Relaxed structures from a DFT study of Al(CH3)2 adsorbed on Al/Ni-terminated NiAl(110) precovered with 8.5 CO per nm²

They can include metastable forms and reference structures, such as a clean host or a free molecule. Learned potentials proposed many of the starting structures, and made any amorphous part.

A slab (Al33C10H6Ni32O8), relaxed in rev-vdW-DF2 with the first 32 atoms held:
89
Lattice="9.9787 0 0 -3.3262 9.408 0 0 0 25" pbc="T T F"
Ni 0 0 6
Al 2.495 0 6
Ni 4.989 0 6
Al 7.484 0 6
Al -0.832 2.352 6
Ni 1.663 2.352 6
Al 4.158 2.352 6
Ni 6.652 2.352 6
Ni -1.663 4.704 6
Al 0.832 4.704 6
Ni 3.326 4.704 6
Al 5.821 4.704 6
Al -2.495 7.056 6
Ni 0 7.056 6
Al 2.495 7.056 6
Ni 4.989 7.056 6
Al 0.832 1.176 8.037
Ni 3.326 1.176 8.037
Al 5.821 1.176 8.037
Ni 8.316 1.176 8.037
Ni 0 3.528 8.037
Al 2.495 3.528 8.037
Ni 4.989 3.528 8.037
Al 7.484 3.528 8.037
Al -0.832 5.88 8.037
Ni 1.663 5.88 8.037
Al 4.158 5.88 8.037
Ni 6.653 5.88 8.037
Ni -1.663 8.232 8.037
Al 0.832 8.232 8.037
Ni 3.326 8.232 8.037
Al 5.821 8.232 8.037
Ni 6.656 2.347 9.994
Ni -3.306 9.405 10.046
Al 7.494 0.003 10.061
Ni 5.013 0.054 10.087
Ni 1.642 2.325 10.084
Al 9.147 2.34 10.081
Al 4.146 2.385 10.091
Al 0.808 4.698 10.067
Ni 3.3 4.724 10.085
Al 5.791 4.706 10.094
Ni 8.277 4.66 10.081
Al 7.484 7.045 10.07
Ni -0.002 7.056 10.093
Al 2.491 7.081 10.06
Ni 5.01 7.081 10.062
Al -0.82 9.407 10.073
Al -0.864 5.831 12.04
Al 4.119 5.966 12.046
Al 0.856 8.278 12.04
Al 0.865 1.135 12.116
Ni 8.222 1.228 12.089
Al 5.803 1.289 12.099
Al 7.382 3.51 12.106
Al 2.409 3.55 12.054
Al 5.858 8.258 12.078
Ni 3.336 1.215 12.2
Ni -0.083 3.534 12.213
Ni 1.62 5.923 12.171
Ni 6.615 5.88 12.211
Ni -1.562 8.138 12.154
Ni 3.304 8.318 12.204
Ni 4.844 3.64 12.268
C 9.375 0.635 13.461
C 1.633 6.014 13.938
C -1.435 8.065 13.92
C 3.484 8.484 13.915
C 3.366 1.172 13.969
C -0.093 3.51 13.984
C 4.514 3.859 13.995
C 6.617 5.884 13.981
O 9.341 0.581 14.727
O 3.407 1.158 15.124
O -0.101 3.479 15.139
O 4.287 4.01 15.119
O 6.606 5.879 15.137
O 1.649 6.083 15.092
O -1.378 8.026 15.074
O 3.68 8.648 15.075
H 6.849 2.48 15.177
Al 8.169 0.516 16.145
C 7.033 2.098 16.196
H 6.049 1.886 16.645
H 7.487 2.919 16.771
H 6.034 7.908 17.173
C 5.609 8.846 17.563
H 6.423 9.382 18.076
H 4.863 8.583 18.328

A slab (Al33C10H6Ni32O8), relaxed in rev-vdW-DF2 with the first 32 atoms held:
89
Lattice="9.9787 0 0 -3.3262 9.408 0 0 0 25" pbc="T T F"
Ni 0 0 6
Al 2.495 0 6
Ni 4.989 0 6
Al 7.484 0 6
Al -0.832 2.352 6
Ni 1.663 2.352 6
Al 4.158 2.352 6
Ni 6.652 2.352 6
Ni -1.663 4.704 6
Al 0.832 4.704 6
Ni 3.326 4.704 6
Al 5.821 4.704 6
Al -2.495 7.056 6
Ni 0 7.056 6
Al 2.495 7.056 6
Ni 4.989 7.056 6
Al 0.832 1.176 8.037
Ni 3.326 1.176 8.037
Al 5.821 1.176 8.037
Ni 8.316 1.176 8.037
Ni 0 3.528 8.037
Al 2.495 3.528 8.037
Ni 4.989 3.528 8.037
Al 7.484 3.528 8.037
Al -0.832 5.88 8.037
Ni 1.663 5.88 8.037
Al 4.158 5.88 8.037
Ni 6.653 5.88 8.037
Ni -1.663 8.232 8.037
Al 0.832 8.232 8.037
Ni 3.326 8.232 8.037
Al 5.821 8.232 8.037
Ni 1.646 2.364 10.043
Ni 4.998 7.051 10.04
Al 2.477 0.02 10.084
Ni 4.968 0.015 10.05
Ni 6.611 2.309 10.071
Al 9.121 2.35 10.058
Al 4.133 2.362 10.084
Ni -1.664 4.705 10.112
Al 0.825 4.729 10.058
Ni 3.338 4.745 10.086
Al 5.825 4.697 10.068
Al -2.487 7.055 10.069
Ni 0.026 7.109 10.071
Al 2.499 7.078 10.076
Al 4.139 9.396 10.076
Ni 6.618 9.383 10.088
Al 0.777 1.219 12.01
Al 2.436 3.565 12.01
Al 7.436 3.452 12.054
Ni 6.785 5.786 12.142
Al 4.218 5.927 12.092
Al -0.776 5.951 12.054
Al 5.798 8.159 12.095
Ni 3.159 8.349 12.141
Ni 8.305 1.138 12.177
Al 5.739 1.203 12.156
Ni 3.208 1.26 12.233
Ni -0.08 3.586 12.168
Ni 4.929 3.553 12.191
Ni 1.696 5.903 12.176
Ni -1.707 8.281 12.191
Al 0.778 8.3 12.156
C 4.23 7.601 13.471
C 8.745 0.969 13.891
C -0.234 3.695 13.93
C 4.796 3.748 13.947
C 2.006 5.542 13.889
C 6.944 5.676 13.908
C -1.936 8.345 13.947
C 2.924 1.462 13.97
O 4.067 7.709 14.732
Al 2.502 8.81 14.742
O 9.068 0.861 14.996
O 2.217 5.271 14.993
O 2.714 1.611 15.097
H 6.652 1.961 15.124
O -0.338 3.769 15.078
O 4.701 3.877 15.09
O 7.043 5.607 15.056
H 0.364 7.179 15.119
O -2.09 8.394 15.089
C 6.184 1.119 15.646
C 1.002 7.898 15.644
H 5.232 1.466 16.071
H 0.358 8.679 16.071
H 6.85 0.857 16.487
H 1.471 7.355 16.483

A slab (Al33C10H6Ni32O8), relaxed in rev-vdW-DF2 with the first 32 atoms held:
89
Lattice="9.9787 0 0 -3.3262 9.408 0 0 0 25" pbc="T T F"
Ni 0 0 6
Al 2.495 0 6
Ni 4.989 0 6
Al 7.484 0 6
Al -0.832 2.352 6
Ni 1.663 2.352 6
Al 4.158 2.352 6
Ni 6.652 2.352 6
Ni -1.663 4.704 6
Al 0.832 4.704 6
Ni 3.326 4.704 6
Al 5.821 4.704 6
Al -2.495 7.056 6
Ni 0 7.056 6
Al 2.495 7.056 6
Ni 4.989 7.056 6
Al 0.832 1.176 8.037
Ni 3.326 1.176 8.037
Al 5.821 1.176 8.037
Ni 8.316 1.176 8.037
Ni 0 3.528 8.037
Al 2.495 3.528 8.037
Ni 4.989 3.528 8.037
Al 7.484 3.528 8.037
Al -0.832 5.88 8.037
Ni 1.663 5.88 8.037
Al 4.158 5.88 8.037
Ni 6.653 5.88 8.037
Ni -1.663 8.232 8.037
Al 0.832 8.232 8.037
Ni 3.326 8.232 8.037
Al 5.821 8.232 8.037
Ni 4.993 0.005 10.03
Ni 3.32 4.708 10.023
Ni 8.312 4.698 10.03
Ni -3.32 9.403 10.024
Al 2.499 0 10.086
Al -0.83 2.352 10.082
Ni 1.664 2.352 10.088
Al 4.157 2.352 10.082
Ni 6.653 2.352 10.086
Al 0.828 4.704 10.087
Al 5.821 4.705 10.082
Al -2.493 7.052 10.086
Ni 0 7.056 10.095
Al 2.493 7.059 10.086
Ni 4.989 7.056 10.088
Al 4.158 9.407 10.082
Al 0.814 1.139 12.059
Al 5.799 1.142 12.063
Al 2.514 3.565 12.059
Al 7.509 3.56 12.062
Al -0.857 5.844 12.067
Al 4.129 5.849 12.059
Al 0.857 8.268 12.067
Al 5.85 8.261 12.059
Ni 3.282 1.207 12.233
Ni 8.298 1.189 12.224
Ni 0.047 3.497 12.233
Ni 5.01 3.514 12.223
Ni 1.62 5.911 12.224
Ni 6.609 5.912 12.233
Ni -1.619 8.201 12.222
Ni 3.371 8.198 12.232
C 7.97 1.419 13.899
C 5.344 3.276 13.895
C 3.12 1.358 13.986
C 0.211 3.344 13.986
C 1.477 6.011 13.984
C 6.413 6.013 13.986
C -1.48 8.103 13.982
C 3.57 8.092 13.985
O 3.018 1.466 15.135
O 7.786 1.547 15.08
O 5.53 3.144 15.076
O 0.315 3.235 15.134
O 1.382 6.077 15.135
O 6.278 6.073 15.135
O -1.388 8.038 15.134
O 3.706 8.029 15.134
Al 6.657 2.347 16.444
H 5.175 0.242 16.496
H 8.146 4.445 16.493
C 5.637 0.905 17.242
C 7.674 3.791 17.24
H 6.278 0.279 17.883
H 4.826 1.301 17.874
H 8.477 3.398 17.884
H 7.029 4.425 17.868

A slab (Al33C10H6Ni32O8), relaxed in rev-vdW-DF2 with the first 32 atoms held:
89
Lattice="9.9787 0 0 -3.3262 9.408 0 0 0 25" pbc="T T F"
Ni 0 0 6
Al 2.495 0 6
Ni 4.989 0 6
Al 7.484 0 6
Al -0.832 2.352 6
Ni 1.663 2.352 6
Al 4.158 2.352 6
Ni 6.652 2.352 6
Ni -1.663 4.704 6
Al 0.832 4.704 6
Ni 3.326 4.704 6
Al 5.821 4.704 6
Al -2.495 7.056 6
Ni 0 7.056 6
Al 2.495 7.056 6
Ni 4.989 7.056 6
Al 0.832 1.176 8.037
Ni 3.326 1.176 8.037
Al 5.821 1.176 8.037
Ni 8.316 1.176 8.037
Ni 0 3.528 8.037
Al 2.495 3.528 8.037
Ni 4.989 3.528 8.037
Al 7.484 3.528 8.037
Al -0.832 5.88 8.037
Ni 1.663 5.88 8.037
Al 4.158 5.88 8.037
Ni 6.653 5.88 8.037
Ni -1.663 8.232 8.037
Al 0.832 8.232 8.037
Ni 3.326 8.232 8.037
Al 5.821 8.232 8.037
Ni 6.65 2.354 9.965
Ni 3.29 4.729 10.013
Ni -3.288 9.381 10.011
Al 2.525 0.005 10.069
Al 7.515 0.026 10.124
Ni 5.032 0.059 10.056
Al 9.133 2.314 10.124
Ni 1.662 2.351 10.079
Al 4.17 2.389 10.123
Ni 8.274 4.645 10.056
Al 0.803 4.698 10.069
Al 5.79 4.681 10.122
Al 7.489 7.026 10.069
Ni 0.001 7.055 10.117
Al 2.491 7.085 10.069
Ni 4.99 7.058 10.079
Al 0.83 1.123 12.031
Al 2.494 3.579 12.03
Al 4.11 5.863 12.03
Al 5.87 8.252 12.031
Al 5.848 1.212 12.079
Al 7.458 3.491 12.079
Al -0.882 5.806 12.056
Al 0.885 8.305 12.056
Ni 3.311 1.235 12.196
Ni 0.015 3.466 12.196
Ni 1.583 5.936 12.16
Ni 6.591 5.875 12.196
Ni -1.581 8.174 12.159
Ni 3.39 8.239 12.195
Ni 8.344 1.157 12.58
Ni 4.961 3.549 12.555
C 2.983 1.329 13.935
C 0.349 3.372 13.933
C 1.403 6.064 13.92
C 6.394 6.154 13.934
C -1.397 8.044 13.919
C 3.59 7.955 13.933
C 8.93 0.742 14.193
C 4.39 3.952 14.177
Al 6.671 2.34 14.535
O 2.749 1.405 15.063
O 0.586 3.294 15.061
O 1.283 6.15 15.065
O 6.243 6.35 15.062
O 3.743 7.756 15.06
O -1.273 7.956 15.064
H 5.156 0.222 15.231
O 9.324 0.462 15.249
O 4.005 4.225 15.238
H 8.161 4.477 15.231
C 5.732 1.038 15.677
C 7.583 3.66 15.677
H 6.503 0.594 16.327
H 5.054 1.622 16.319
H 8.259 3.083 16.328
H 6.806 4.105 16.319

A slab (Al32C8Ni32O8), relaxed in rev-vdW-DF2 with the first 32 atoms held:
80
Lattice="9.9787 0 0 -3.3262 9.408 0 0 0 25" pbc="T T F"
Ni 0 0 6
Al 2.495 0 6
Ni 4.989 0 6
Al 7.484 0 6
Al -0.832 2.352 6
Ni 1.663 2.352 6
Al 4.158 2.352 6
Ni 6.652 2.352 6
Ni -1.663 4.704 6
Al 0.832 4.704 6
Ni 3.326 4.704 6
Al 5.821 4.704 6
Al -2.495 7.056 6
Ni 0 7.056 6
Al 2.495 7.056 6
Ni 4.989 7.056 6
Al 0.832 1.176 8.037
Ni 3.326 1.176 8.037
Al 5.821 1.176 8.037
Ni 8.316 1.176 8.037
Ni 0 3.528 8.037
Al 2.495 3.528 8.037
Ni 4.989 3.528 8.037
Al 7.484 3.528 8.037
Al -0.832 5.88 8.037
Ni 1.663 5.88 8.037
Al 4.158 5.88 8.037
Ni 6.653 5.88 8.037
Ni -1.663 8.232 8.037
Al 0.832 8.232 8.037
Ni 3.326 8.232 8.037
Al 5.821 8.232 8.037
Ni 1.662 2.353 10.027
Ni 6.652 2.353 10.032
Ni -0.001 7.056 10.027
Ni 4.989 7.057 10.033
Ni -0.001 0.004 10.084
Al 2.493 0.001 10.085
Al 7.482 0.001 10.082
Al -0.833 2.356 10.083
Al 4.156 2.351 10.083
Ni -1.664 4.708 10.084
Al 0.83 4.705 10.085
Ni 3.324 4.702 10.084
Al 5.819 4.705 10.082
Al -2.496 7.06 10.083
Al 2.493 7.055 10.083
Ni 1.66 9.406 10.084
Al 0.849 1.214 12.059
Al 5.839 1.206 12.057
Al 2.468 3.496 12.059
Al 7.457 3.504 12.057
Al -0.814 5.918 12.059
Al 4.176 5.91 12.057
Al 0.805 8.2 12.059
Al 5.794 8.208 12.057
Ni 3.363 1.147 12.217
Ni 8.347 1.157 12.212
Ni -0.047 3.563 12.218
Ni 4.947 3.555 12.214
Ni 1.699 5.852 12.216
Ni 6.684 5.86 12.212
Ni -1.71 8.268 12.218
Ni 3.285 8.259 12.213
C 3.53 1.027 13.976
C 8.489 1.058 13.975
C -0.217 3.687 13.977
C 4.794 3.661 13.975
C 1.862 5.734 13.976
C 6.83 5.759 13.975
C -1.883 8.392 13.977
C 3.136 8.362 13.975
O 3.642 0.946 15.123
O 8.583 0.994 15.123
O 4.691 3.732 15.123
O -0.332 3.77 15.123
O 1.971 5.654 15.123
O 6.928 5.692 15.123
O 3.035 8.43 15.123
O -1.999 8.477 15.122
